Relaxed structures: P21/c Mg3P2O8(011) on P21 HfZrO4(10-2) [ferroelectric hafnia (210)]

1 cell of Mg3P2O8(011) on 1 of HfZrO4(10-2), with [100] along [010]; the film is strained by +3.9% and −1.5% in the plane and −0.6% along its normal. The learned potential PET-MAD placed the film on the substrate, for up to three pairs of terminations. DFT then relaxed up to 6 Å on each side of the interface, with the rest of the substrate held and the rest of the film rigid, and the same atoms of each slab alone.

The interface (16 Hf, 24 Mg, 128 O, 16 P and 16 Zr atoms), relaxed in r2SCAN+rVV10:
200
Lattice="5.0603 0 0 0 11.3616 0 0 0 56" pbc="T T F"
O 1.368 4.872 7.221
O 1.587 10.679 7.264
Zr 2.374 6.415 7.898
O 1.16 8.015 8.044
Hf 0.441 0.662 8.089
O 1.599 2.275 8.214
O 3.64 8.148 8.213
O 4.154 2.334 8.293
O 4.137 5.685 8.612
Zr 0.257 3.958 8.651
Hf 2.388 9.625 8.772
O 4.069 10.917 8.96
Hf 4.942 7.504 9.634
O 1.582 6.122 9.724
O 1.514 0.152 9.772
Zr 2.731 2.023 9.91
O 1.373 3.62 10.357
O 1.186 8.995 10.46
O 3.886 3.712 10.554
O 3.704 9.056 10.653
O 4.38 1.262 10.973
Zr 4.965 10.682 11.01
Hf 2.571 5.185 11.31
O 4.27 6.402 11.264
O 1.856 1.8 12.005
Hf 0.066 2.923 12.062
O 1.8 6.89 12.349
Zr 2.492 8.789 12.344
O 1.254 10.521 12.67
O 1.252 4.476 12.833
O 3.782 10.608 12.816
O 3.784 4.562 12.98
Zr 5.04 6.275 13.298
O 4.362 8.197 13.267
Hf 2.516 0.738 13.598
O 4.335 1.874 13.595
O 1.805 8.74 14.381
Hf 5.046 9.876 14.378
O 1.832 2.416 14.709
Zr 2.51 4.338 14.679
O 1.254 6.051 14.997
O 3.782 6.138 15.143
O 1.252 0.006 15.16
O 3.784 0.092 15.307
Zr 5.04 1.806 15.625
O 4.362 3.728 15.595
Hf 2.516 7.629 15.926
O 4.335 8.765 15.923
O 1.805 4.27 16.708
Hf 5.046 5.406 16.705
O 1.832 9.308 17.036
Zr 2.51 11.23 17.006
O 1.254 1.581 17.324
O 3.782 1.668 17.47
O 1.252 6.898 17.488
O 3.784 6.984 17.634
O 4.362 10.619 17.922
Zr 5.04 8.697 17.952
O 4.335 4.296 18.25
Hf 2.516 3.16 18.253
Hf 5.046 0.936 19.032
O 1.805 11.162 19.035
Zr 2.51 6.76 19.333
O 1.832 4.838 19.363
O 1.254 8.473 19.651
O 1.252 2.428 19.815
O 3.782 8.56 19.797
O 3.781 2.531 20.007
O 4.37 6.147 20.235
Zr 5.033 4.246 20.295
Hf 2.557 10.079 20.576
O 4.357 11.238 20.618
O 1.836 6.688 21.392
Hf 0.021 7.813 21.35
O 1.824 0.413 21.647
Zr 2.427 2.36 21.643
O 1.192 4.013 21.972
O 1.314 9.303 22.112
O 3.728 4.048 22.199
O 3.849 9.383 22.255
Zr 0.107 11.043 22.67
O 4.029 1.582 22.9
O 4.365 6.689 22.882
Hf 2.505 5.569 22.999
O 1.498 2.164 23.67
Hf 4.903 3.434 23.854
Zr 2.684 9.138 23.959
O 1.868 7.261 24.154
O 1.525 10.811 24.199
O 1.192 4.833 24.416
O 4.058 10.829 24.395
Hf 2.853 1.012 24.589
O 3.757 5.039 24.685
O 4.45 8.393 24.837
Zr 0.015 6.533 24.868
O 3.98 2.477 25.463
O 2.553 9.417 26.178
Mg 4.548 9.189 26.556
O 2.505 0.6 26.689
O 5.021 7.303 27.219
P 2.223 10.514 27.2
Mg 3.247 2.414 27.312
O 0.727 10.416 27.469
O 3.186 10.195 28.345
O 4.773 1.591 28.424
O 1.632 3.295 28.38
O 4.222 3.96 28.396
P 5.025 7.197 28.769
P 0.219 2.957 28.917
Mg 2.617 4.999 29.09
Mg 4.889 10.953 29.111
O 3.595 6.83 29.239
O 1.013 6.188 29.271
O 0.391 8.534 29.421
O 1.509 0.119 30.13
Mg 2.147 7.885 30.211
O 0.24 2.961 30.47
O 3.98 0.118 30.816
O 2.717 4.726 31.065
P 2.556 11.03 31.162
O 2.574 9.495 31.334
Mg 0.417 1.21 31.526
Mg 4.391 3.99 31.938
O 2.212 7.006 32.119
P 2.198 5.477 32.323
O 2.087 0.399 32.435
O 0.774 5.082 32.712
O 4.633 2.275 32.94
Mg 2.781 8.584 33.129
O 3.214 5.035 33.39
O 4.495 7.752 33.9
O 3.906 10.128 34.019
O 1.299 9.495 34.054
P 4.625 2.185 34.474
Mg 4.785 5.646 34.487
P 4.951 9.103 34.499
Mg 2.257 11.323 34.486
O 3.218 1.793 34.92
O 0.611 1.161 34.952
O 0.024 3.537 35.07
O 1.297 6.253 35.586
Mg 1.734 2.704 35.843
O 4.942 9.012 36.033
O 3.737 6.213 36.258
O 2.427 10.885 36.539
P 2.316 5.811 36.65
O 2.309 4.281 36.851
Mg 0.122 7.297 37.035
Mg 4.111 10.12 37.428
O 1.932 1.775 37.609
P 1.918 0.246 37.813
O 1.806 6.53 37.925
O 0.494 11.212 38.202
O 4.352 8.406 38.43
Mg 2.501 3.353 38.62
O 2.933 11.166 38.881
O 4.215 2.521 39.391
O 1.018 4.265 39.545
O 3.626 4.897 39.509
Mg 4.505 0.415 39.977
P 4.671 3.872 39.989
Mg 1.977 6.092 39.977
P 4.345 8.316 39.965
O 0.331 7.292 40.443
O 2.937 7.924 40.411
O 4.803 9.667 40.56
O 1.017 1.022 41.076
Mg 1.454 8.834 41.334
O 4.662 3.781 41.524
O 3.456 0.982 41.748
O 2.147 5.654 42.03
P 2.035 0.58 42.14
O 2.029 10.412 42.341
Mg 4.902 2.066 42.526
Mg 3.815 4.872 42.942
O 1.677 7.911 43.114
P 1.634 6.381 43.304
O 1.534 1.334 43.397
O 0.197 5.998 43.663
O 4.06 3.116 43.957
Mg 2.193 9.503 44.189
O 2.637 5.904 44.376
O 3.931 8.749 44.922
O 0.714 10.505 45.093
O 3.311 11.095 45.121
Mg 1.719 0.935 45.341
P 4.137 3.093 45.499
Mg 4.228 6.625 45.454
P 4.376 10.077 45.614
O 0.216 2.171 45.982
O 2.765 2.647 46.034
O 4.545 4.488 45.999
O 0.827 7.184 46.424
Mg 1.31 3.858 46.642
O 4.422 9.957 47.125
O 3.248 7.142 47.213
P 1.793 6.751 47.587
O 1.762 5.242 47.795
Mg 4.734 8.218 47.866
O 1.273 7.558 48.78

The strained slab of P21/c Mg3P2O8(011) alone (24 Mg, 64 O and 16 P atoms), relaxed in r2SCAN+rVV10:
104
Lattice="5.0603 0 0 0 11.3616 0 0 0 38.4" pbc="T T F"
O 2.948 9.85 7.648
O 2.467 0.795 8.639
Mg 4.553 9.184 8.55
P 2.43 10.649 8.846
O 0.973 10.265 9.213
O 4.876 7.449 9.302
Mg 2.922 2.189 9.781
O 3.389 10.208 10.01
O 4.748 1.557 10.425
O 1.467 3.397 10.396
O 4.019 3.875 10.441
P 4.923 7.33 10.813
P 0.094 2.951 10.928
Mg 5.056 10.781 10.974
Mg 2.516 5.108 11.087
O 0.932 6.317 11.302
O 3.529 6.9 11.338
O 0.308 8.661 11.5
O 1.589 0.149 12.053
Mg 2.049 7.905 12.237
O 0.163 2.93 12.47
O 4.028 0.053 12.763
O 2.693 4.709 13.033
P 2.592 11.028 13.125
O 2.551 9.497 13.312
Mg 0.41 1.173 13.49
Mg 4.386 3.979 13.906
O 2.206 6.995 14.088
P 2.192 5.466 14.291
O 2.081 0.388 14.403
O 0.768 5.071 14.68
O 4.627 2.264 14.908
Mg 2.775 8.573 15.098
O 3.208 5.025 15.359
O 4.489 7.741 15.869
O 1.293 9.485 16.023
O 3.9 10.117 15.988
P 4.619 2.175 16.443
Mg 4.779 5.635 16.455
P 4.945 9.092 16.468
Mg 2.251 11.313 16.455
O 0.605 1.15 16.921
O 3.212 1.782 16.889
O 0.018 3.526 17.038
O 1.291 6.242 17.554
Mg 1.728 2.693 17.812
O 4.936 9.001 18.002
O 3.731 6.202 18.226
O 2.421 10.874 18.508
P 2.31 5.8 18.618
O 2.303 4.27 18.819
Mg 0.116 7.287 19.004
Mg 4.105 10.11 19.397
O 1.926 1.764 19.578
P 1.912 0.235 19.782
O 1.8 6.519 19.894
O 0.488 11.202 20.171
O 4.346 8.395 20.399
Mg 2.495 3.342 20.588
O 2.927 11.155 20.849
O 4.208 2.51 21.359
O 1.012 4.254 21.514
O 3.62 4.886 21.478
Mg 4.499 0.404 21.946
Mg 1.971 6.082 21.945
P 4.339 8.305 21.933
P 4.665 3.861 21.958
O 0.325 7.281 22.412
O 2.931 7.913 22.38
O 4.798 9.657 22.529
O 1.011 1.012 23.045
Mg 1.448 8.824 23.302
O 4.656 3.77 23.492
O 3.45 0.971 23.717
O 2.14 5.643 23.999
P 2.029 0.57 24.109
O 2.023 10.401 24.31
Mg 4.896 2.055 24.495
Mg 3.809 4.862 24.911
O 1.67 7.9 25.083
P 1.628 6.371 25.272
O 1.528 1.324 25.366
O 0.191 5.987 25.632
O 4.054 3.105 25.926
Mg 2.187 9.492 26.157
O 2.631 5.894 26.345
O 3.925 8.738 26.891
O 0.708 10.494 27.061
O 3.305 11.084 27.09
Mg 1.713 0.925 27.309
Mg 4.222 6.614 27.422
P 4.131 3.083 27.468
P 4.37 10.066 27.582
O 0.21 2.16 27.951
O 2.759 2.636 28.003
O 4.539 4.477 27.968
O 0.822 7.173 28.392
Mg 1.304 3.847 28.61
O 4.416 9.946 29.094
O 3.242 7.132 29.182
P 1.787 6.741 29.556
O 1.756 5.231 29.764
Mg 4.728 8.207 29.835
O 1.267 7.548 30.748
